Relaxed structures from a DFT study of Ta in place of Ti at the head-to-tail 90° domain wall on (101) in tetragonal PbTiO3

They can include metastable forms and reference structures, such as a clean host or a free molecule. Learned potentials proposed many of the starting structures, and made any amorphous part.

The defect with the wall at one place (O156Pb52TaTi51, charge +1), relaxed in r2SCAN+rVV10:
260
Lattice="5.7218 7.7498 0 -5.7218 7.7498 0 2.3966 -0.0001 37.0891" pbc="T T T"
O 1.111 1.938 0.403
O 1.111 5.813 0.403
O 1.111 9.688 0.403
O 1.111 13.563 0.403
O -1.74 5.813 0.461
O 3.982 5.813 0.461
O -1.74 9.688 0.461
O 3.982 9.688 0.461
O -0.287 3.875 1.827
O -0.287 7.75 1.827
O 5.434 7.75 1.827
O -0.288 11.625 1.827
Ti -0.475 1.938 2.083
Ti -0.475 5.813 2.083
Ti -0.475 9.688 2.083
Ti -0.475 13.563 2.083
Pb 2.289 3.875 2.21
Pb -3.433 7.75 2.21
Pb 2.289 7.75 2.21
Pb 2.289 11.625 2.21
O 1.064 1.938 3.262
O -1.796 5.813 3.277
O 1.064 5.813 3.262
O 3.925 5.813 3.277
O -1.796 9.688 3.277
O 1.064 9.688 3.262
O 3.926 9.688 3.277
O 1.064 13.563 3.262
O 2.386 3.875 4.679
O -3.336 7.75 4.679
O 2.386 7.75 4.679
O 2.386 11.625 4.679
Ti -3.587 5.813 4.941
Ti 2.135 5.813 4.941
Ti -3.587 9.688 4.941
Ti 2.135 9.688 4.941
Pb -0.843 3.875 5.046
Pb -0.843 7.751 5.046
Pb 4.879 7.75 5.046
Pb -0.843 11.626 5.046
O 0.83 1.937 6.126
O -2.024 5.813 6.117
O 0.829 5.813 6.125
O 3.697 5.813 6.118
O -2.025 9.688 6.117
O 0.83 9.688 6.126
O 3.697 9.688 6.117
O 0.83 13.563 6.126
O -0.713 3.875 7.542
O -0.713 7.751 7.542
O 5.009 7.75 7.542
O -0.713 11.626 7.542
Ti -0.974 5.813 7.79
Ti 4.745 5.813 7.793
Ti -0.976 9.688 7.792
Ti 4.746 9.688 7.792
Pb 1.767 3.875 7.906
Pb -3.956 7.75 7.905
Pb 1.767 7.752 7.906
Pb 1.766 11.626 7.905
O 0.596 1.938 8.972
O -2.274 5.813 8.982
O 0.597 5.813 8.97
O 3.446 5.813 8.984
O -2.275 9.687 8.983
O 0.596 9.689 8.973
O 3.447 9.689 8.983
O 0.595 13.563 8.974
O 1.903 3.875 10.4
O -3.819 7.75 10.399
O 1.903 7.752 10.4
O 1.902 11.627 10.4
Ti 1.636 1.937 10.647
Ti 1.639 5.814 10.644
Ti 1.636 9.69 10.647
Ti 1.635 13.563 10.648
Pb -1.344 3.878 10.745
Pb -1.344 7.749 10.745
Pb 4.378 7.75 10.754
Pb -1.343 11.627 10.754
O 0.336 1.939 11.84
O -2.51 5.814 11.824
O 0.339 5.814 11.835
O 3.214 5.814 11.825
O -2.51 9.689 11.825
O 0.336 9.688 11.84
O 3.212 9.688 11.826
O 0.34 13.564 11.846
O -1.199 3.877 13.25
O -1.199 7.75 13.25
O 4.52 7.752 13.26
O -1.202 11.626 13.259
Ti -1.469 5.814 13.489
Ti 4.255 5.814 13.498
Ti -1.46 9.682 13.486
Ti 4.262 9.696 13.487
Pb 1.272 3.871 13.594
Pb -4.45 7.742 13.62
Pb 1.272 7.757 13.594
Pb 1.272 11.636 13.62
O 0.109 1.936 14.68
O -2.764 5.814 14.688
O 0.11 5.814 14.672
O 2.954 5.814 14.687
O -2.756 9.69 14.692
O 0.109 9.692 14.68
O 2.966 9.688 14.693
O 0.102 13.564 14.698
O 1.425 3.876 16.096
O -4.326 7.744 16.118
O 1.425 7.753 16.096
O 1.396 11.634 16.118
Ti 1.146 5.814 16.327
Ti 1.15 1.939 16.359
Pb 3.884 7.823 16.378
Ti 1.15 9.689 16.359
Pb -1.838 11.555 16.378
Ti 1.125 13.564 16.389
Pb -1.842 7.73 16.456
Pb 3.88 11.647 16.456
O -0.159 1.951 17.542
O -3.015 5.814 17.541
O -0.154 5.814 17.52
O 2.733 5.814 17.518
O -2.994 9.685 17.53
O -0.159 9.678 17.542
O 2.727 9.693 17.53
O -0.197 13.564 17.583
O 4.048 3.863 18.937
O 4.049 7.765 18.937
O -1.69 7.748 18.951
O 4.032 11.629 18.951
Ti -1.894 5.813 19.231
Ta 3.88 5.814 19.162
Ti -1.88 9.67 19.213
Ti 3.841 9.707 19.213
Pb 0.825 3.871 19.318
Pb 0.825 7.755 19.318
Pb 6.668 7.818 19.343
Pb 0.946 11.559 19.343
O 2.498 1.928 20.397
O -0.349 5.814 20.362
O 2.498 5.814 20.409
O 5.401 5.814 20.377
O -0.341 9.689 20.359
O 2.498 9.699 20.397
O 5.381 9.689 20.359
O 2.499 13.564 20.42
O 1.01 3.876 21.774
O 1.009 7.751 21.774
O 6.743 7.754 21.776
O 1.022 11.622 21.776
Ti 1.016 1.947 22.065
Ti 1.013 5.813 22.064
Ti 1.016 9.678 22.065
Ti 1.024 13.562 22.065
Pb 3.875 3.851 22.214
Pb -1.854 7.745 22.195
Pb 3.875 7.772 22.215
Pb 3.867 11.629 22.195
O 2.441 1.947 23.209
O -0.436 5.813 23.235
O 2.433 5.814 23.211
O 5.293 5.813 23.234
O -0.433 9.691 23.235
O 2.441 9.679 23.209
O 5.289 9.686 23.236
O 2.442 13.563 23.217
O 3.914 3.875 24.625
O -1.809 7.751 24.626
O 3.915 7.751 24.625
O 3.912 11.624 24.627
Ti -1.598 5.812 24.914
Ti 4.128 5.812 24.911
Ti -1.597 9.683 24.92
Ti 4.125 9.692 24.92
Pb 1.367 3.879 25.043
Pb 1.367 7.745 25.043
Pb 7.087 7.749 25.043
Pb 1.365 11.625 25.043
O 2.584 1.939 26.078
O -0.274 5.812 26.083
O 2.584 5.813 26.076
O 5.449 5.812 26.082
O -0.273 9.686 26.087
O 2.583 9.687 26.078
O 5.448 9.689 26.087
O 2.582 13.563 26.076
O 1.273 3.876 27.497
O 1.272 7.749 27.497
O 6.994 7.75 27.495
O 1.272 11.625 27.495
Ti 1.514 1.938 27.779
Ti 1.515 5.812 27.779
Ti 1.514 9.687 27.779
Ti 1.514 13.562 27.779
Pb 4.488 3.875 27.907
Pb -1.234 7.749 27.908
Pb 4.488 7.75 27.907
Pb 4.488 11.626 27.908
O 2.829 1.937 28.948
O -0.042 5.812 28.942
O 2.83 5.812 28.948
O 5.68 5.812 28.942
O -0.042 9.687 28.942
O 2.829 9.687 28.948
O 5.68 9.687 28.942
O 2.829 13.562 28.948
O 4.377 3.875 30.366
O -1.345 7.75 30.366
O 4.377 7.75 30.366
O 4.377 11.625 30.366
Ti -1.098 5.812 30.643
Ti 4.624 5.812 30.642
Ti -1.098 9.687 30.643
Ti 4.624 9.687 30.643
Pb 1.879 3.875 30.765
Pb 1.879 7.75 30.765
Pb 7.601 7.75 30.765
Pb 1.879 11.625 30.765
O 3.062 1.938 31.806
O 0.216 5.812 31.814
O 3.062 5.812 31.806
O 5.938 5.812 31.813
O 0.216 9.687 31.814
O 3.062 9.687 31.806
O 5.938 9.687 31.814
O 3.062 13.562 31.806
O 1.759 3.875 33.231
O 7.481 7.75 33.23
O 1.759 7.75 33.231
O 1.759 11.625 33.23
Ti 1.997 1.938 33.503
Ti 1.997 5.812 33.503
Ti 1.997 9.687 33.503
Ti 1.997 13.562 33.503
Pb 4.981 3.875 33.616
Pb -0.741 7.75 33.616
Pb 4.981 7.75 33.616
Pb 4.981 11.625 33.616
O 3.316 1.938 34.681
O 0.439 5.812 34.665
O 3.316 5.812 34.681
O 6.161 5.812 34.665
O 0.439 9.688 34.665
O 3.316 9.688 34.681
O 6.161 9.687 34.665
O 3.316 13.562 34.681
O 4.841 3.875 36.076
O -0.881 7.75 36.076
O 4.84 7.75 36.076
O 4.841 11.625 36.076
Pb 2.272 3.875 36.442
Ti -0.704 5.813 36.358
Ti 5.017 5.812 36.358
Pb 7.994 7.75 36.442
Pb 2.272 7.75 36.442
Ti -0.705 9.688 36.358
Ti 5.017 9.688 36.358
Pb 2.272 11.625 36.442

The defect with the wall at one place (O156Pb52TaTi51, charge +1), relaxed in r2SCAN+rVV10:
260
Lattice="5.7218 7.7498 0 -5.7218 7.7498 0 2.1353 -0.0001 37.0891" pbc="T T T"
O 1.105 1.938 0.402
O 1.105 5.813 0.402
O 1.105 9.688 0.402
O 1.105 13.563 0.402
O -1.747 5.813 0.46
O 3.975 5.813 0.46
O -1.747 9.688 0.46
O 3.975 9.688 0.46
O -0.294 3.876 1.827
O -0.294 7.75 1.827
O 5.428 7.75 1.827
O -0.294 11.625 1.826
Ti -0.482 1.938 2.081
Ti -0.482 5.813 2.081
Ti -0.482 9.688 2.081
Ti -0.482 13.563 2.081
Pb 2.281 3.876 2.207
Pb -3.441 7.75 2.207
Pb 2.281 7.75 2.207
Pb 2.281 11.625 2.207
O 1.057 1.938 3.261
O -1.803 5.813 3.276
O 1.058 5.813 3.261
O 3.919 5.813 3.276
O -1.803 9.688 3.276
O 1.057 9.688 3.261
O 3.919 9.688 3.276
O 1.057 13.563 3.261
O 2.38 3.876 4.678
O -3.342 7.75 4.678
O 2.38 7.75 4.678
O 2.38 11.625 4.678
Ti -3.593 5.813 4.938
Ti 2.128 5.813 4.939
Ti -3.593 9.688 4.938
Ti 2.128 9.688 4.938
Pb -0.849 3.875 5.042
Pb -0.849 7.751 5.042
Pb 4.872 7.75 5.043
Pb -0.85 11.626 5.043
O 0.824 1.938 6.125
O -2.03 5.813 6.115
O 0.823 5.813 6.124
O 3.691 5.813 6.116
O -2.03 9.688 6.116
O 0.824 9.688 6.125
O 3.692 9.688 6.116
O 0.824 13.563 6.125
O -0.717 3.875 7.54
O -0.717 7.751 7.54
O 5.005 7.75 7.541
O -0.717 11.626 7.541
Ti -0.98 1.938 7.788
Ti -0.979 5.813 7.786
Ti 4.741 5.813 7.788
Ti -0.98 9.688 7.788
Pb 1.763 3.875 7.901
Pb -3.96 7.75 7.901
Pb 1.763 7.751 7.901
Pb 1.762 11.626 7.901
O 0.593 1.938 8.97
O -2.277 5.813 8.98
O 0.594 5.813 8.968
O 3.442 5.813 8.981
O -2.278 9.687 8.981
O 0.593 9.688 8.97
O 3.443 9.689 8.981
O 0.592 13.563 8.972
O 1.902 3.875 10.396
O -3.821 7.75 10.397
O 1.901 7.752 10.396
O 1.901 11.626 10.397
Ti 1.634 1.937 10.642
Ti 1.637 5.813 10.639
Ti 1.634 9.69 10.642
Ti 1.632 13.563 10.644
Pb -1.346 3.878 10.739
Pb -1.346 7.749 10.739
Pb 4.377 7.75 10.747
Pb -1.345 11.626 10.747
O 0.336 1.939 11.837
O -2.511 5.813 11.819
O 0.338 5.813 11.832
O 3.213 5.814 11.82
O -2.51 9.689 11.82
O 0.336 9.688 11.837
O 3.211 9.687 11.82
O 0.339 13.563 11.843
O -1.199 3.877 13.245
O -1.199 7.75 13.245
O 4.521 7.751 13.255
O -1.201 11.625 13.254
Ti -1.47 5.813 13.482
Ti 4.255 5.813 13.489
Ti -1.461 9.682 13.479
Ti 4.261 9.695 13.479
Pb 1.272 3.87 13.587
Pb -4.45 7.741 13.615
Pb 1.272 7.757 13.587
Pb 1.272 11.636 13.615
O 0.107 1.936 14.676
O -2.763 5.813 14.683
O 0.108 5.813 14.666
O 2.954 5.814 14.679
O -2.756 9.69 14.686
O 0.107 9.692 14.676
O 2.966 9.687 14.686
O 0.101 13.563 14.694
O 1.424 3.875 16.09
O -4.327 7.743 16.113
O 1.423 7.752 16.09
O 1.395 11.634 16.114
Ti 1.139 5.813 16.32
Ti 1.143 1.939 16.352
Pb -1.846 3.899 16.449
Pb -1.845 7.728 16.449
Pb 3.88 7.822 16.365
Ti 1.143 9.688 16.352
Pb -1.841 11.555 16.366
Ti 1.117 13.563 16.384
O -0.158 1.95 17.54
O -3.019 5.814 17.535
O -0.155 5.813 17.517
O 2.731 5.814 17.504
O -2.995 9.684 17.519
O -0.159 9.677 17.54
O 2.727 9.691 17.519
O -0.2 13.564 17.58
O -1.702 3.88 18.95
O -1.701 7.747 18.95
O 4.039 7.764 18.935
O -1.684 11.612 18.934
Ti -1.935 5.813 19.223
Ta 3.845 5.813 19.152
Ti -1.918 9.669 19.199
Ti 3.803 9.707 19.2
Pb 0.786 3.873 19.329
Pb 0.786 7.753 19.329
Pb 6.623 7.818 19.351
Pb 0.9 11.558 19.351
O 2.475 1.926 20.374
O -0.377 5.813 20.376
O 2.467 5.814 20.387
O 5.368 5.813 20.383
O -0.366 9.69 20.372
O 2.475 9.699 20.374
O 5.356 9.688 20.372
O 2.47 13.564 20.403
O 0.939 3.874 21.79
O 0.937 7.752 21.79
O 6.671 7.752 21.788
O 0.951 11.624 21.788
Ti 0.772 1.944 22.089
Ti 0.774 5.813 22.085
Ti 0.773 9.682 22.089
Ti 0.794 13.563 22.095
Pb 3.531 3.857 22.206
Pb -2.182 7.752 22.19
Pb 3.531 7.768 22.206
Pb 3.539 11.623 22.19
O 2.283 1.942 23.209
O 2.281 5.814 23.208
O 2.283 9.683 23.209
O 2.287 13.563 23.221
O -0.592 5.813 23.268
O 5.138 5.813 23.266
O -0.595 9.691 23.267
O 5.127 9.686 23.267
O 3.685 3.875 24.634
O -2.035 7.752 24.638
O 3.686 7.75 24.634
O 3.686 11.624 24.638
Ti -1.862 5.813 24.916
Ti 3.863 5.813 24.912
Ti -1.863 9.684 24.922
Ti 3.859 9.691 24.922
Pb 1.09 3.88 25.054
Pb 1.09 7.745 25.054
Pb 6.81 7.75 25.055
Pb 1.088 11.625 25.055
O 2.331 1.939 26.083
O -0.526 5.812 26.09
O 2.332 5.813 26.08
O 5.195 5.813 26.088
O -0.527 9.689 26.093
O 2.331 9.687 26.083
O 5.195 9.687 26.093
O 2.332 13.563 26.083
O 1.013 3.876 27.497
O 1.013 7.75 27.497
O 6.734 7.75 27.497
O 1.013 11.625 27.497
Ti 1.25 1.938 27.782
Ti 1.251 5.813 27.781
Ti 1.25 9.687 27.782
Ti 1.251 13.563 27.782
Pb 4.224 3.876 27.902
Pb -1.497 7.749 27.903
Pb 4.224 7.75 27.902
Pb 4.224 11.626 27.903
O -0.302 5.813 28.945
O 2.568 5.813 28.949
O 5.42 5.813 28.944
O -0.302 9.688 28.945
O 5.419 9.688 28.945
O 2.567 1.938 28.95
O 2.567 9.688 28.95
O 2.567 13.563 28.95
O 4.113 3.875 30.367
O -1.609 7.75 30.367
O 4.113 7.75 30.367
O 4.113 11.625 30.367
Ti -1.361 5.813 30.642
Ti 4.361 5.813 30.642
Ti -1.361 9.688 30.642
Ti 4.361 9.688 30.642
Pb 1.617 3.875 30.764
Pb 1.617 7.75 30.764
Pb 7.339 7.75 30.764
Pb 1.617 11.625 30.764
O 2.798 1.938 31.807
O -0.047 5.813 31.815
O 2.799 5.813 31.807
O 5.674 5.813 31.815
O -0.048 9.688 31.815
O 2.798 9.688 31.807
O 5.674 9.688 31.815
O 2.799 13.563 31.807
O 1.494 3.875 33.231
O 1.494 7.75 33.231
O 7.216 7.75 33.231
O 1.494 11.625 33.231
Ti 1.732 1.938 33.502
Ti 1.732 5.813 33.502
Ti 1.732 9.688 33.502
Ti 1.732 13.563 33.502
Pb 4.717 3.875 33.614
Pb -1.005 7.75 33.614
Pb 4.717 7.75 33.614
Pb 4.717 11.625 33.614
O 3.05 1.938 34.681
O 0.173 5.813 34.665
O 3.05 5.813 34.681
O 5.895 5.813 34.665
O 0.173 9.688 34.665
O 3.05 9.688 34.681
O 5.895 9.688 34.665
O 3.05 13.563 34.681
O 4.573 3.875 36.075
O -1.149 7.75 36.075
O 4.573 7.75 36.075
O 4.573 11.625 36.075
Pb 2.006 3.875 36.439
Ti -0.972 5.813 36.356
Ti 4.75 5.813 36.356
Pb 2.006 7.75 36.439
Pb 7.728 7.75 36.439
Ti -0.972 9.688 36.356
Ti 4.75 9.688 36.356
Pb 2.006 11.625 36.439

The defect with the wall at one place (O156Pb52TaTi51, charge +1), relaxed in r2SCAN+rVV10:
260
Lattice="5.7218 7.7498 0 -5.7218 7.7498 0 2.6089 -0.0001 37.0891" pbc="T T T"
O 1.319 1.938 0.405
O 1.319 5.813 0.405
O 1.319 9.688 0.405
O 1.319 13.563 0.405
O -1.533 5.813 0.463
O 4.188 5.813 0.463
O -1.533 9.688 0.463
O 4.188 9.688 0.463
O -0.083 3.876 1.829
O -0.083 7.751 1.829
O 5.639 7.751 1.829
O -0.083 11.625 1.829
Ti -0.271 1.938 2.083
Ti -0.271 5.813 2.083
Ti -0.271 9.688 2.083
Ti -0.271 13.563 2.083
Pb 2.494 3.875 2.21
Pb -3.228 7.75 2.21
Pb 2.494 7.75 2.21
Pb 2.494 11.625 2.21
O 1.267 1.938 3.264
O -1.593 5.813 3.278
O 1.267 5.813 3.264
O 4.129 5.813 3.278
O -1.593 9.688 3.278
O 1.267 9.688 3.264
O 4.129 9.688 3.278
O 1.267 13.563 3.264
O 2.585 3.876 4.681
O -3.136 7.751 4.681
O 2.585 7.75 4.681
O 2.586 11.626 4.681
Ti -3.39 5.813 4.942
Ti 2.331 5.813 4.942
Ti -3.39 9.688 4.942
Ti 2.331 9.688 4.942
Pb -0.646 3.875 5.045
Pb -0.646 7.751 5.045
Pb 5.075 7.75 5.046
Pb -0.646 11.626 5.046
O 1.027 1.938 6.127
O -1.827 5.813 6.119
O 1.026 5.813 6.127
O 3.894 5.813 6.12
O -1.828 9.688 6.119
O 1.026 9.689 6.127
O 3.894 9.688 6.119
O 1.027 13.563 6.128
O -0.519 3.875 7.545
O -0.519 7.751 7.545
O 5.202 7.75 7.545
O -0.52 11.626 7.546
Ti -0.785 1.938 7.793
Ti -0.783 5.813 7.791
Ti -0.785 9.688 7.793
Ti -0.785 13.563 7.794
Pb 1.958 3.875 7.905
Pb -3.765 7.75 7.905
Pb 1.958 7.751 7.905
Pb 1.957 11.626 7.905
O 0.788 1.938 8.975
O -2.083 5.813 8.984
O 0.789 5.813 8.973
O 3.637 5.813 8.986
O -2.084 9.687 8.985
O 0.788 9.688 8.975
O 3.638 9.689 8.985
O 0.787 13.563 8.976
O 2.094 3.875 10.402
O -3.628 7.75 10.402
O 2.094 7.752 10.402
O 2.093 11.626 10.402
Ti 1.826 1.937 10.647
Ti 1.829 5.813 10.645
Ti 1.826 9.689 10.647
Ti 1.825 13.563 10.648
Pb -1.154 3.877 10.744
Pb -1.155 7.748 10.744
Pb 4.567 7.749 10.752
Pb -1.154 11.627 10.752
O 0.527 1.939 11.842
O -2.318 5.813 11.825
O 0.53 5.813 11.838
O 3.405 5.813 11.827
O -2.318 9.688 11.826
O 0.527 9.687 11.842
O 3.403 9.688 11.826
O 0.53 13.563 11.846
O -1.008 3.877 13.251
O -1.008 7.749 13.251
O 4.711 7.751 13.26
O -1.01 11.625 13.26
Ti -1.278 5.813 13.489
Ti 4.448 5.813 13.497
Ti -1.268 9.682 13.485
Ti 4.454 9.694 13.485
Pb 1.462 3.87 13.593
Pb -4.26 7.742 13.615
Pb 1.462 7.756 13.593
Pb 1.462 11.634 13.615
O 0.301 1.937 14.681
O -2.575 5.813 14.686
O 0.302 5.813 14.676
O 3.146 5.813 14.688
O -2.566 9.69 14.691
O 0.301 9.689 14.681
O 3.156 9.686 14.691
O 0.296 13.563 14.696
O 1.621 3.875 16.097
O -4.129 7.743 16.114
O 1.621 7.751 16.098
O 1.593 11.633 16.114
Ti 1.349 5.813 16.328
Ti 1.352 1.937 16.357
Pb -1.64 3.894 16.446
Pb -1.64 7.732 16.446
Pb 4.083 7.821 16.372
Ti 1.352 9.689 16.357
Pb -1.639 11.555 16.371
Ti 1.334 13.563 16.382
O 0.042 1.95 17.545
O -2.811 5.813 17.531
O 0.048 5.813 17.527
O 2.937 5.813 17.519
O -2.794 9.683 17.523
O 0.042 9.676 17.545
O 2.928 9.693 17.523
O 0.009 13.563 17.582
O -1.474 3.879 18.935
O -1.474 7.747 18.935
O 4.261 7.765 18.925
O -1.46 11.611 18.926
Ti -1.635 5.813 19.216
Ta 4.129 5.813 19.15
Ti -1.625 9.67 19.203
Ti 4.097 9.706 19.203
Pb 1.084 3.868 19.304
Pb 1.084 7.759 19.304
Pb 6.937 7.814 19.333
Pb 1.215 11.561 19.332
O -0.123 5.813 20.342
O -0.118 9.684 20.339
O 5.603 9.691 20.339
O 2.727 1.927 20.393
O 2.736 5.813 20.406
O 5.634 5.813 20.365
O 2.727 9.699 20.393
O 2.731 13.563 20.408
O 1.282 3.878 21.768
O 1.283 7.748 21.768
O 7.012 7.757 21.772
O 1.29 11.619 21.772
Ti 1.448 13.563 22.049
Ti 1.452 1.951 22.055
Ti 1.442 5.813 22.059
Ti 1.452 9.675 22.055
Pb 4.407 3.855 22.209
Pb -1.332 7.745 22.194
Pb 4.408 7.771 22.209
Pb 4.39 11.63 22.194
O 2.794 1.947 23.224
O -0.079 5.813 23.219
O 2.782 5.813 23.226
O 5.649 5.813 23.219
O -0.073 9.688 23.22
O 2.794 9.679 23.224
O 5.649 9.688 23.22
O 2.789 13.563 23.224
O 4.33 3.875 24.633
O -1.397 7.751 24.633
O 4.329 7.751 24.633
O 4.325 11.625 24.633
Ti -1.164 5.813 24.922
Ti 4.562 5.813 24.919
Ti -1.162 9.684 24.925
Ti 4.56 9.692 24.925
Pb 1.81 3.879 25.046
Pb -3.914 7.749 25.044
Pb 1.811 7.747 25.046
Pb 1.807 11.627 25.044
O 3.01 1.939 26.083
O 0.156 5.813 26.086
O 3.011 5.813 26.082
O 5.88 5.813 26.085
O 0.157 9.686 26.089
O 3.01 9.687 26.083
O 5.879 9.69 26.089
O 3.008 13.563 26.082
O 1.704 3.876 27.505
O 1.704 7.75 27.505
O 7.424 7.75 27.503
O 1.702 11.625 27.503
Ti 1.948 1.938 27.783
Ti 1.949 5.813 27.784
Ti 1.948 9.688 27.783
Ti 1.947 13.563 27.784
Pb -0.799 3.876 27.913
Pb -0.799 7.75 27.913
Pb 4.922 7.751 27.912
Pb -0.8 11.625 27.912
O 0.389 5.813 28.947
O 6.11 5.813 28.946
O 0.388 9.688 28.947
O 6.11 9.688 28.947
O 3.261 1.938 28.955
O 3.262 5.813 28.955
O 3.261 9.688 28.955
O 3.261 13.563 28.954
O 4.807 3.875 30.371
O -0.915 7.75 30.371
O 4.807 7.751 30.371
O 4.807 11.626 30.371
Ti -0.668 5.813 30.646
Ti 5.053 5.813 30.646
Ti -0.668 9.688 30.646
Ti 5.054 9.688 30.646
Pb 2.31 3.875 30.767
Pb -3.412 7.75 30.767
Pb 2.31 7.751 30.767
Pb 2.31 11.626 30.767
O 3.492 1.938 31.811
O 0.646 5.813 31.818
O 3.492 5.813 31.811
O 6.368 5.813 31.817
O 0.646 9.688 31.818
O 3.491 9.688 31.811
O 6.368 9.688 31.818
O 3.492 13.563 31.811
O 2.185 3.875 33.234
O 2.185 7.75 33.235
O 7.907 7.75 33.234
O 2.185 11.625 33.234
Ti 2.423 1.938 33.505
Ti 2.423 5.813 33.505
Ti 2.423 9.688 33.505
Ti 2.423 13.563 33.505
Pb -0.313 3.875 33.617
Pb -0.313 7.751 33.617
Pb 5.408 7.75 33.617
Pb -0.313 11.625 33.617
O 3.74 1.938 34.685
O 0.863 5.813 34.668
O 3.74 5.813 34.685
O 6.585 5.813 34.668
O 0.863 9.688 34.668
O 3.74 9.688 34.685
O 6.585 9.688 34.668
O 3.74 13.563 34.685
O 5.261 3.876 36.078
O -0.461 7.75 36.078
O 5.261 7.75 36.078
O 5.261 11.625 36.078
Pb 2.696 3.875 36.442
Ti -0.283 5.813 36.358
Ti 5.438 5.813 36.358
Pb -3.026 7.75 36.442
Pb 2.696 7.75 36.442
Ti -0.283 9.688 36.358
Ti 5.438 9.688 36.358
Pb 2.696 11.625 36.442
